Relaxed structures: P63/mmc Re(0001) on Fm-3m ZrN(100)

5 cells of Re(0001) on 3 of ZrN(100), with [1-100] along [001]; the film is strained by −0.1% and −3.9% in the plane and +1.1% along its normal. The learned potential PET-MAD placed the film on the substrate, for up to three pairs of terminations. DFT then relaxed up to 6 Å on each side of the interface, with the rest of the substrate held and the rest of the film rigid, and the same atoms of each slab alone.

The strained slab of P63/mmc Re(0001) alone (Re30), relaxed in r2SCAN+rVV10:
30
Lattice="3.2387 3.2387 0 -6.4773 3.2387 0 0 0 25.6" pbc="T T F"
Re -1.225 1.385 7.254
Re 1.366 2.032 7.255
Re -3.168 3.328 7.254
Re -0.578 3.975 7.254
Re -2.521 5.919 7.254
Re 0.283 0.944 9.385
Re -4.251 2.24 9.385
Re -1.661 2.887 9.385
Re 0.93 3.535 9.385
Re -3.604 4.831 9.385
Re -1.23 1.374 11.717
Re 1.361 2.022 11.717
Re -3.173 3.317 11.717
Re -0.582 3.965 11.717
Re -2.526 5.908 11.717
Re 0.255 0.904 13.922
Re -4.279 2.2 13.922
Re -1.688 2.847 13.922
Re 0.903 3.495 13.922
Re -3.631 4.79 13.922
Re -1.247 1.346 16.194
Re 1.344 1.993 16.194
Re -3.19 3.289 16.194
Re -0.599 3.937 16.194
Re -2.542 5.88 16.194
Re 0.249 0.899 18.364
Re -4.285 2.194 18.364
Re -1.694 2.842 18.364
Re 0.896 3.49 18.364
Re -3.638 4.785 18.364
